Relaxed structures from a DFT study of the etch step (*N)2(*NH)SiF + HF(g) + H2O(g) → (*N)2SiF2···*NH2 + H2O(g) (HF adding across the Si-N back bond (to *NH), with H2O as the proton's relay) on β-Si3N4(0001) with 6.0 NH2 and 6.0 NH per nm²

They can include metastable forms and reference structures, such as a clean host or a free molecule. Learned potentials proposed many of the starting structures, and made any amorphous part.

A slab (F2H46N68OSi45), relaxed in r2SCAN+rVV10 with the first 60 atoms held:
162
Lattice="13.1581 0 0 -6.5791 11.3953 0 0 0 25" pbc="T T F"
H 10.907 0.976 6
H 6.859 1.361 6
H 1.971 1.461 6
H 4.328 4.775 6
H 0.28 5.159 6
H 8.55 5.26 6
H -2.251 8.573 6
H 6.859 8.958 6
H 1.971 9.058 6
H 4.546 1.866 6.36
H -0.657 2.727 6.36
H 9.269 3.005 6.359
H -2.033 5.664 6.36
H 5.922 6.525 6.36
H 2.689 6.803 6.359
H 4.546 9.463 6.36
H -0.657 10.323 6.36
H -3.89 10.602 6.359
N 8.772 0 7.197
Si 10.487 0.212 7.197
Si 7.731 1.379 7.197
Si 1.52 2.207 7.197
N -0.203 2.392 7.197
N 4.609 2.426 7.197
N 8.752 2.779 7.197
N 2.193 3.798 7.197
Si 3.908 4.011 7.197
Si 1.152 5.177 7.197
Si 8.099 6.006 7.197
N -1.97 6.225 7.197
N 6.376 6.191 7.197
N 2.173 6.577 7.197
N -4.386 7.597 7.197
Si -2.672 7.809 7.197
Si 7.731 8.975 7.197
Si 1.52 9.804 7.197
N -0.203 9.989 7.197
N 4.609 10.023 7.197
N -4.406 10.375 7.197
N 4.386 0 8.649
N 10.985 1.02 8.649
N 1.97 1.372 8.649
N 6.783 1.406 8.649
Si 5.059 1.591 8.649
Si -1.152 2.42 8.649
Si 9.251 3.586 8.649
N -2.193 3.799 8.649
N 4.406 4.818 8.649
N 0.203 5.205 8.649
N 8.549 5.171 8.649
Si -1.52 5.389 8.649
Si 5.427 6.218 8.649
Si 2.672 7.384 8.649
N 4.386 7.597 8.649
N -2.173 8.617 8.649
N 1.97 8.969 8.649
N 6.782 9.003 8.649
Si 5.059 9.188 8.649
Si -1.152 10.017 8.649
Si -3.908 11.183 8.649
N 8.773 0.001 10.131
Si 10.494 0.2 10.103
Si 7.74 1.39 10.102
Si 1.507 2.217 10.084
N -0.219 2.391 10.099
N 4.616 2.414 10.096
N 8.762 2.793 10.096
N 2.191 3.804 10.125
Si 3.914 4.002 10.104
Si 1.157 5.194 10.103
Si 8.085 6.005 10.102
N -1.961 6.211 10.095
N 6.359 6.187 10.095
N 2.18 6.594 10.096
N -4.386 7.596 10.128
Si -2.666 7.797 10.102
Si 7.737 8.984 10.102
Si 1.506 9.805 10.103
N -0.219 9.99 10.095
N 4.618 10.01 10.095
N -4.401 10.389 10.095
N 1.971 1.386 11.531
N 10.992 1.001 11.561
N 6.795 1.416 11.556
Si 5.076 1.586 11.554
Si -1.163 2.404 11.563
Si 9.248 3.603 11.558
N 4.407 4.799 11.559
N 0.215 5.218 11.558
N 8.536 5.176 11.556
Si -1.505 5.389 11.559
Si 5.416 6.204 11.559
Si 2.669 7.403 11.558
N 4.387 7.596 11.648
N -2.173 8.604 11.555
N 1.952 8.976 11.557
N 6.794 9.009 11.553
Si 5.077 9.183 11.557
Si -1.164 10.005 11.557
Si -3.913 11.193 11.555
N 4.385 0.001 11.654
N -2.188 3.797 11.658
Si 1.54 2.251 12.939
N 4.562 2.462 12.932
N 8.752 2.726 12.937
N 6.422 6.209 12.939
N -2.022 6.258 12.935
N 2.173 6.531 12.94
N -0.157 10.012 12.937
N 4.565 10.05 12.938
N -4.437 10.343 12.933
Si 10.476 0.224 13.025
Si 7.725 1.363 13.017
N -0.147 2.405 12.955
Si 3.903 4.038 13.036
Si 1.137 5.177 13.028
Si 8.118 6.011 13.019
Si -2.687 7.834 13.022
Si 7.716 8.967 13.023
Si 1.537 9.802 13.024
N 2.192 3.807 13.167
N -4.391 7.604 13.18
N 2.19 11.394 13.185
H 9.506 2.683 13.622
H -0.464 3.109 13.625
H -2.436 5.627 13.621
H 2.925 6.493 13.628
H 6.078 6.88 13.625
H 4.166 9.415 13.628
H -0.518 10.657 13.638
H 4.355 1.84 13.704
H -3.773 10.413 13.698
F 2.02 1.4 14.248
N 10.907 1.13 14.43
N 6.731 1.32 14.439
N 4.316 4.909 14.448
N 0.147 5.085 14.433
N 8.687 5.182 14.425
N -2.239 8.72 14.438
N 6.716 8.878 14.43
N 2.097 8.977 14.432
H -0.543 5.814 14.547
H 11.882 1.335 14.589
H 6.186 2.149 14.633
H 8.375 4.233 14.568
H 5.273 5.156 14.64
H 1.788 8.029 14.59
H -1.251 8.875 14.585
H 6.082 9.646 14.596
H 10.449 0.839 15.282
H 7.238 1.035 15.266
H 3.753 4.772 15.278
H 0.679 4.95 15.287
H 8.641 5.719 15.279
H -2.679 8.38 15.282
H 7.213 8.625 15.272
H 2.076 9.52 15.283
H 1.679 1.856 15.858
F 2.234 4.588 16.721
O 1.515 2.202 16.755
H 1.966 3.656 16.769
H 2.025 1.643 17.346

A slab (F2H46N68OSi45), relaxed in r2SCAN+rVV10 with the first 60 atoms held:
162
Lattice="13.1581 0 0 -6.5791 11.3953 0 0 0 25" pbc="T T F"
H 10.907 0.976 6
H 6.859 1.361 6
H 1.971 1.461 6
H 4.328 4.775 6
H 0.28 5.159 6
H 8.55 5.26 6
H -2.251 8.573 6
H 6.859 8.958 6
H 1.971 9.058 6
H 4.546 1.866 6.36
H -0.657 2.727 6.36
H 9.269 3.005 6.359
H -2.033 5.664 6.36
H 5.922 6.525 6.36
H 2.689 6.803 6.359
H 4.546 9.463 6.36
H -0.657 10.323 6.36
H -3.89 10.602 6.359
N 8.772 0 7.197
Si 10.487 0.212 7.197
Si 7.731 1.379 7.197
Si 1.52 2.207 7.197
N -0.203 2.392 7.197
N 4.609 2.426 7.197
N 8.752 2.779 7.197
N 2.193 3.798 7.197
Si 3.908 4.011 7.197
Si 1.152 5.177 7.197
Si 8.099 6.006 7.197
N -1.97 6.225 7.197
N 6.376 6.191 7.197
N 2.173 6.577 7.197
N -4.386 7.597 7.197
Si -2.672 7.809 7.197
Si 7.731 8.975 7.197
Si 1.52 9.804 7.197
N -0.203 9.989 7.197
N 4.609 10.023 7.197
N -4.406 10.375 7.197
N 4.386 0 8.649
N 10.985 1.02 8.649
N 1.97 1.372 8.649
N 6.783 1.406 8.649
Si 5.059 1.591 8.649
Si -1.152 2.42 8.649
Si 9.251 3.586 8.649
N -2.193 3.799 8.649
N 4.406 4.818 8.649
N 0.203 5.205 8.649
N 8.549 5.171 8.649
Si -1.52 5.389 8.649
Si 5.427 6.218 8.649
Si 2.672 7.384 8.649
N 4.386 7.597 8.649
N -2.173 8.617 8.649
N 1.97 8.969 8.649
N 6.782 9.003 8.649
Si 5.059 9.188 8.649
Si -1.152 10.017 8.649
Si -3.908 11.183 8.649
Si 10.489 0.198 10.101
Si 7.737 1.39 10.103
Si 1.514 2.218 10.085
N -0.216 2.392 10.101
N 4.618 2.414 10.096
N 8.761 2.792 10.096
N 2.194 3.805 10.116
Si 3.917 4.002 10.103
Si 1.16 5.192 10.097
Si 8.084 6.008 10.101
N -1.962 6.212 10.092
N 6.358 6.189 10.095
N 2.177 6.595 10.1
N -4.386 7.597 10.126
Si -2.667 7.799 10.102
Si 7.736 8.984 10.103
Si 1.505 9.803 10.104
N -0.219 9.99 10.095
N 4.616 10.009 10.095
N -4.401 10.389 10.096
N 2.191 11.394 10.128
N 1.987 1.394 11.529
N 0.212 5.207 11.547
N 10.976 1.006 11.557
N 6.795 1.419 11.557
Si 5.074 1.586 11.557
Si -1.169 2.402 11.555
Si 9.245 3.606 11.556
N 4.408 4.8 11.558
N 8.537 5.179 11.553
Si -1.509 5.391 11.555
Si 5.416 6.204 11.56
Si 2.661 7.401 11.568
N -2.173 8.607 11.552
N 1.95 8.975 11.562
N 6.793 9.007 11.553
Si 5.076 9.179 11.556
Si -1.163 10.006 11.558
Si -3.912 11.195 11.556
N 4.386 0 11.653
N -2.19 3.797 11.663
N 4.381 7.593 11.656
N -0.14 2.367 12.934
N 4.561 2.459 12.936
N 8.745 2.731 12.938
N 6.428 6.218 12.934
N -2.029 6.263 12.925
N -0.155 10.013 12.939
N 4.57 10.053 12.935
N -4.451 10.357 12.935
Si 10.472 0.219 13.019
Si 7.719 1.367 13.023
Si 1.549 2.233 12.953
Si 3.904 4.036 13.037
Si 1.142 5.163 13.007
Si 8.123 6.02 13.016
N 2.155 6.534 12.962
Si -2.685 7.842 13.023
Si 7.714 8.973 13.026
Si 1.539 9.807 13.029
N 2.19 3.8 13.137
N 8.768 0.007 13.182
N -4.388 7.612 13.176
H 9.472 2.748 13.648
H -2.445 5.648 13.622
H 2.93 6.455 13.625
H 6.087 6.893 13.619
H 4.171 9.421 13.629
H -0.521 10.654 13.64
H 4.36 1.842 13.714
H -3.81 10.454 13.716
H -0.642 2.581 13.785
F 1.994 1.439 14.287
N 6.735 1.315 14.443
N 4.326 4.936 14.423
N 8.69 5.189 14.426
N -2.237 8.722 14.435
N 6.718 8.872 14.431
N 2.115 8.997 14.436
N 10.951 1.085 14.452
H -0.616 4.618 14.467
N 0.212 5.203 14.488
H 5.292 5.196 14.548
H 8.319 4.264 14.589
H 1.867 8.035 14.604
H -1.258 8.902 14.603
H 6.069 9.625 14.605
H 6.181 2.129 14.666
H -0.139 6.137 14.674
H 11.904 0.941 14.76
H 10.331 0.917 15.234
H 7.21 0.975 15.268
H 3.868 4.781 15.315
H 8.639 5.743 15.271
H -2.713 8.446 15.282
H 7.206 8.613 15.276
H 2.137 9.538 15.287
H 1.005 4.208 15.723
H 1.717 2.827 15.826
O 1.375 3.546 16.372
H 2.532 4.28 16.973
F 3.316 4.801 17.238

A slab (F2H46N68OSi45), relaxed in r2SCAN+rVV10 with the first 60 atoms held:
162
Lattice="13.1581 0 0 -6.5791 11.3953 0 0 0 25" pbc="T T F"
H 10.907 0.976 6
H 6.859 1.361 6
H 1.971 1.461 6
H 4.328 4.775 6
H 0.28 5.159 6
H 8.55 5.26 6
H -2.251 8.573 6
H 6.859 8.958 6
H 1.971 9.058 6
H 4.546 1.866 6.36
H -0.657 2.727 6.36
H 9.269 3.005 6.359
H -2.033 5.664 6.36
H 5.922 6.525 6.36
H 2.689 6.803 6.359
H 4.546 9.463 6.36
H -0.657 10.323 6.36
H -3.89 10.602 6.359
N 8.772 0 7.197
Si 10.487 0.212 7.197
Si 7.731 1.379 7.197
Si 1.52 2.207 7.197
N -0.203 2.392 7.197
N 4.609 2.426 7.197
N 8.752 2.779 7.197
N 2.193 3.798 7.197
Si 3.908 4.011 7.197
Si 1.152 5.177 7.197
Si 8.099 6.006 7.197
N -1.97 6.225 7.197
N 6.376 6.191 7.197
N 2.173 6.577 7.197
N -4.386 7.597 7.197
Si -2.672 7.809 7.197
Si 7.731 8.975 7.197
Si 1.52 9.804 7.197
N -0.203 9.989 7.197
N 4.609 10.023 7.197
N -4.406 10.375 7.197
N 4.386 0 8.649
N 10.985 1.02 8.649
N 1.97 1.372 8.649
N 6.783 1.406 8.649
Si 5.059 1.591 8.649
Si -1.152 2.42 8.649
Si 9.251 3.586 8.649
N -2.193 3.799 8.649
N 4.406 4.818 8.649
N 0.203 5.205 8.649
N 8.549 5.171 8.649
Si -1.52 5.389 8.649
Si 5.427 6.218 8.649
Si 2.672 7.384 8.649
N 4.386 7.597 8.649
N -2.173 8.617 8.649
N 1.97 8.969 8.649
N 6.782 9.003 8.649
Si 5.059 9.188 8.649
Si -1.152 10.017 8.649
Si -3.908 11.183 8.649
N 8.772 0.001 10.129
Si 10.493 0.199 10.102
Si 7.739 1.39 10.103
Si 1.509 2.217 10.085
N -0.217 2.393 10.096
N 4.615 2.413 10.096
N 8.761 2.793 10.096
N 2.191 3.806 10.125
Si 3.916 4.002 10.104
Si 1.157 5.195 10.103
Si 8.085 6.007 10.102
N -1.961 6.211 10.095
N 6.36 6.187 10.094
N 2.178 6.595 10.097
N -4.385 7.596 10.127
Si -2.665 7.798 10.103
Si 7.737 8.984 10.103
Si 1.505 9.805 10.103
N -0.22 9.989 10.096
N 4.619 10.01 10.094
N -4.4 10.389 10.095
N 1.972 1.388 11.532
N 10.99 1.001 11.557
N 6.795 1.418 11.556
Si 5.075 1.584 11.555
Si -1.166 2.402 11.554
Si 9.245 3.603 11.558
N 4.411 4.799 11.559
N 0.212 5.222 11.565
N 8.537 5.178 11.555
Si -1.511 5.388 11.559
Si 5.417 6.205 11.558
Si 2.673 7.408 11.556
N 4.39 7.598 11.645
N -2.167 8.598 11.557
N 1.954 8.977 11.557
N 6.797 9.009 11.554
Si 5.08 9.185 11.557
Si -1.163 10.003 11.559
Si -3.912 11.193 11.556
N 4.385 -0.001 11.652
N -2.189 3.795 11.658
Si 1.549 2.248 12.945
N -0.142 2.406 12.94
N 4.559 2.457 12.934
N 8.749 2.728 12.937
N -2.03 6.247 12.943
N 6.422 6.211 12.939
N 2.188 6.533 12.942
N -0.154 10.012 12.937
N 4.569 10.054 12.936
N -4.44 10.347 12.934
Si 10.477 0.226 13.025
Si 7.723 1.364 13.021
Si 3.91 4.037 13.038
Si 1.155 5.18 13.017
Si 8.116 6.014 13.019
Si -2.686 7.834 13.027
Si 7.717 8.969 13.027
Si 1.541 9.806 13.025
N 8.771 0.003 13.182
N 2.197 3.81 13.16
N -4.389 7.605 13.177
H 9.5 2.691 13.625
H -0.516 3.049 13.632
H -2.501 5.62 13.598
H 2.954 6.478 13.615
H 6.077 6.879 13.628
H 4.176 9.421 13.631
H -0.517 10.653 13.64
H 4.348 1.84 13.708
H -3.793 10.44 13.711
F 2.001 1.419 14.262
N 10.912 1.132 14.43
N 6.731 1.312 14.439
N 4.318 4.915 14.446
N 8.691 5.184 14.422
H -0.599 5.805 14.413
N -2.233 8.717 14.437
N 6.719 8.879 14.432
N 2.107 8.985 14.431
N 0.192 5.168 14.476
H 11.89 1.28 14.627
H 6.173 2.127 14.65
H 8.373 4.238 14.57
H 5.278 5.152 14.636
H 1.819 8.031 14.588
H -1.25 8.88 14.597
H 6.086 9.648 14.598
H 10.417 0.868 15.271
H 7.222 1.001 15.266
H 3.771 4.753 15.283
H 0.78 5.466 15.253
H 8.65 5.723 15.276
H -2.698 8.424 15.284
H 7.219 8.638 15.277
H 2.098 9.523 15.285
H 0.25 3.584 15.543
H 1.096 2.295 15.72
O 0.633 2.981 16.223
H 1.709 3.961 16.639
F 2.337 4.703 16.756

A slab (F2H44N68Si45), relaxed in r2SCAN+rVV10 with the first 60 atoms held:
159
Lattice="13.1581 0 0 -6.5791 11.3953 0 0 0 25" pbc="T T F"
H 10.907 0.976 6
H 6.859 1.361 6
H 1.971 1.461 6
H 4.328 4.775 6
H 0.28 5.159 6
H 8.55 5.26 6
H -2.251 8.573 6
H 6.859 8.958 6
H 1.971 9.058 6
H 4.546 1.866 6.36
H -0.657 2.727 6.36
H 9.269 3.005 6.359
H -2.033 5.664 6.36
H 5.922 6.525 6.36
H 2.689 6.803 6.359
H 4.546 9.463 6.36
H -0.657 10.323 6.36
H -3.89 10.602 6.359
N 8.772 0 7.197
Si 10.487 0.212 7.197
Si 7.731 1.379 7.197
Si 1.52 2.207 7.197
N -0.203 2.392 7.197
N 4.609 2.426 7.197
N 8.752 2.779 7.197
N 2.193 3.798 7.197
Si 3.908 4.011 7.197
Si 1.152 5.177 7.197
Si 8.099 6.006 7.197
N -1.97 6.225 7.197
N 6.376 6.191 7.197
N 2.173 6.577 7.197
N -4.386 7.597 7.197
Si -2.672 7.809 7.197
Si 7.731 8.975 7.197
Si 1.52 9.804 7.197
N -0.203 9.989 7.197
N 4.609 10.023 7.197
N -4.406 10.375 7.197
N 4.386 0 8.649
N 10.985 1.02 8.649
N 1.97 1.372 8.649
N 6.783 1.406 8.649
Si 5.059 1.591 8.649
Si -1.152 2.42 8.649
Si 9.251 3.586 8.649
N -2.193 3.799 8.649
N 4.406 4.818 8.649
N 0.203 5.205 8.649
N 8.549 5.171 8.649
Si -1.52 5.389 8.649
Si 5.427 6.218 8.649
Si 2.672 7.384 8.649
N 4.386 7.597 8.649
N -2.173 8.617 8.649
N 1.97 8.969 8.649
N 6.782 9.003 8.649
Si 5.059 9.188 8.649
Si -1.152 10.017 8.649
Si -3.908 11.183 8.649
Si 10.493 0.191 10.094
Si 7.745 1.373 10.092
Si 1.516 2.192 10.145
N -0.216 2.399 10.083
N 4.628 2.422 10.093
N 8.765 2.781 10.095
N 2.196 3.787 10.122
Si 3.91 4.002 10.098
Si 1.166 5.173 10.096
Si 8.085 6.015 10.097
N -1.95 6.222 10.094
N 6.361 6.192 10.093
N 2.173 6.587 10.094
N -4.384 7.6 10.119
Si -2.665 7.806 10.105
Si 7.741 8.992 10.101
Si 1.498 9.797 10.102
N -0.225 9.99 10.099
N 4.623 10.008 10.098
N -4.4 10.399 10.111
N 2.201 11.383 10.118
N 6.815 1.374 11.541
Si 5.102 1.604 11.55
Si -1.203 2.425 11.481
Si 9.238 3.611 11.543
N 4.38 4.834 11.536
N 8.534 5.182 11.55
Si -1.489 5.398 11.548
Si 5.411 6.21 11.549
N 6.788 8.977 11.546
N 10.99 1.001 11.555
N 1.907 1.387 11.628
N -2.2 3.816 11.623
N 0.227 5.163 11.556
Si 2.659 7.39 11.558
N -2.183 8.611 11.559
N 1.944 8.965 11.556
Si 5.078 9.175 11.555
Si -1.182 10.02 11.561
Si -3.929 11.225 11.586
N 4.382 0.026 11.658
N 4.377 7.598 11.656
N -0.208 2.433 12.931
N 4.757 2.561 12.92
N 8.75 2.724 12.919
N 6.413 6.187 12.937
N -1.99 6.267 12.925
N 2.159 6.514 12.943
N -0.169 10.013 12.944
N 4.578 10.045 12.948
N -4.469 10.315 12.935
Si 10.458 0.202 13.009
Si 7.726 1.362 13.011
Si 3.925 4.043 13.009
Si 1.178 5.121 13.015
Si 8.109 6.007 13.012
Si -2.685 7.827 13.035
Si 7.709 8.935 13.015
Si 1.523 9.797 13.014
N 2.184 11.388 13.147
N 2.226 3.757 13.179
N 8.77 7.586 13.152
Si 1.63 2.134 13.271
H -0.395 3.308 13.452
H -0.706 1.77 13.571
H 2.915 6.479 13.628
H 6.072 6.854 13.629
H 4.135 9.407 13.609
H -0.514 10.672 13.638
H 4.479 1.936 13.667
H -2.288 5.638 13.663
H 9.114 3.137 13.768
H -4.099 10.684 13.799
F 2.844 1.203 13.942
N 11.106 0.977 14.419
N 0.143 4.987 14.39
N 4.298 4.956 14.431
N 6.726 8.829 14.432
N 2.106 8.984 14.421
N 6.794 1.311 14.465
N 8.625 5.17 14.451
N -2.183 8.493 14.537
H 5.263 5.165 14.632
H -0.46 5.756 14.642
H 1.793 8.039 14.587
H -1.223 8.812 14.566
H 6.052 9.559 14.6
H 6.203 2.091 14.703
F 0.999 2.036 14.844
H 7.989 4.47 14.811
H 10.597 1.697 14.908
H -2.777 9.184 14.97
H 11.648 0.424 15.064
H 0.543 4.524 15.194
H 8.877 5.807 15.197
H 7.283 0.95 15.271
H 3.796 4.656 15.256
H 7.221 8.574 15.274
H 2.089 9.534 15.268

A slab (F2H44N68Si45), relaxed in r2SCAN+rVV10 with the first 60 atoms held:
159
Lattice="13.1581 0 0 -6.5791 11.3953 0 0 0 25" pbc="T T F"
H 10.907 0.976 6
H 6.859 1.361 6
H 1.971 1.461 6
H 4.328 4.775 6
H 0.28 5.159 6
H 8.55 5.26 6
H -2.251 8.573 6
H 6.859 8.958 6
H 1.971 9.058 6
H 4.546 1.866 6.36
H -0.657 2.727 6.36
H 9.269 3.005 6.359
H -2.033 5.664 6.36
H 5.922 6.525 6.36
H 2.689 6.803 6.359
H 4.546 9.463 6.36
H -0.657 10.323 6.36
H -3.89 10.602 6.359
N 8.772 0 7.197
Si 10.487 0.212 7.197
Si 7.731 1.379 7.197
Si 1.52 2.207 7.197
N -0.203 2.392 7.197
N 4.609 2.426 7.197
N 8.752 2.779 7.197
N 2.193 3.798 7.197
Si 3.908 4.011 7.197
Si 1.152 5.177 7.197
Si 8.099 6.006 7.197
N -1.97 6.225 7.197
N 6.376 6.191 7.197
N 2.173 6.577 7.197
N -4.386 7.597 7.197
Si -2.672 7.809 7.197
Si 7.731 8.975 7.197
Si 1.52 9.804 7.197
N -0.203 9.989 7.197
N 4.609 10.023 7.197
N -4.406 10.375 7.197
N 4.386 0 8.649
N 10.985 1.02 8.649
N 1.97 1.372 8.649
N 6.783 1.406 8.649
Si 5.059 1.591 8.649
Si -1.152 2.42 8.649
Si 9.251 3.586 8.649
N -2.193 3.799 8.649
N 4.406 4.818 8.649
N 0.203 5.205 8.649
N 8.549 5.171 8.649
Si -1.52 5.389 8.649
Si 5.427 6.218 8.649
Si 2.672 7.384 8.649
N 4.386 7.597 8.649
N -2.173 8.617 8.649
N 1.97 8.969 8.649
N 6.782 9.003 8.649
Si 5.059 9.188 8.649
Si -1.152 10.017 8.649
Si -3.908 11.183 8.649
Si 10.494 0.19 10.094
Si 7.744 1.373 10.093
Si 1.515 2.191 10.145
N -0.217 2.4 10.084
N 4.627 2.421 10.093
N 8.764 2.782 10.094
N 2.195 3.787 10.122
Si 3.91 4.001 10.098
Si 1.165 5.172 10.096
Si 8.085 6.015 10.097
N -1.951 6.219 10.095
N 6.361 6.192 10.092
N 2.172 6.587 10.093
N -4.383 7.601 10.125
Si -2.664 7.804 10.104
Si 7.742 8.995 10.103
Si 1.499 9.797 10.102
N -0.224 9.99 10.099
N 4.623 10.008 10.098
N -4.401 10.4 10.107
N 2.201 11.383 10.119
N 6.814 1.376 11.541
Si -1.202 2.421 11.483
Si 9.238 3.609 11.541
N 4.382 4.831 11.536
N 8.533 5.18 11.55
Si 5.41 6.209 11.548
N 10.991 0.998 11.558
N 1.904 1.384 11.626
Si 5.1 1.602 11.551
N -2.201 3.813 11.629
N 0.225 5.165 11.556
Si -1.49 5.396 11.551
Si 2.659 7.389 11.558
N -2.176 8.608 11.558
N 1.944 8.964 11.556
N 6.79 8.983 11.55
Si 5.079 9.173 11.555
Si -1.18 10.022 11.56
Si -3.933 11.224 11.587
N 4.38 0.024 11.657
N 4.377 7.597 11.653
N -0.207 2.426 12.933
N 4.753 2.555 12.923
N 8.749 2.719 12.916
N 6.413 6.195 12.934
N -2.002 6.262 12.93
N 2.161 6.51 12.943
N -0.17 10.005 12.942
N 4.574 10.039 12.946
N -4.456 10.306 12.931
Si 10.457 0.196 13.01
Si 7.723 1.356 13.013
Si 3.925 4.039 13.008
Si 1.181 5.116 13.012
Si 8.106 6.002 13.012
Si -2.683 7.835 13.025
Si 7.715 8.935 13.019
Si 1.521 9.794 13.015
N 2.226 3.753 13.176
N 8.775 7.578 13.181
N 2.183 11.384 13.151
Si 1.632 2.126 13.276
H -0.388 3.304 13.454
H -0.707 1.768 13.574
H -2.358 5.625 13.637
H 2.919 6.472 13.625
H 6.075 6.866 13.624
H 4.129 9.4 13.606
H -0.533 10.639 13.65
H 4.458 1.926 13.662
H -3.868 10.472 13.739
H 9.202 3.058 13.753
F 2.835 1.196 13.942
N 11.105 0.961 14.426
N 0.14 4.978 14.382
N 4.3 4.955 14.429
N 8.618 5.149 14.446
N -2.24 8.694 14.449
N 6.713 8.822 14.426
N 2.104 8.98 14.422
N 6.796 1.31 14.466
H 5.267 5.163 14.624
H -0.489 5.732 14.611
H 1.799 8.032 14.587
H -1.264 8.867 14.635
H 6.041 9.561 14.568
H 6.187 2.076 14.704
H 8.03 4.373 14.722
H 10.591 1.653 14.947
F 1.001 2.055 14.852
H 11.689 0.416 15.042
H 0.532 4.522 15.194
H 8.725 5.775 15.234
H 7.268 0.931 15.273
H 3.806 4.647 15.255
H -2.753 8.469 15.287
H 7.223 8.629 15.277
H 2.104 9.529 15.269
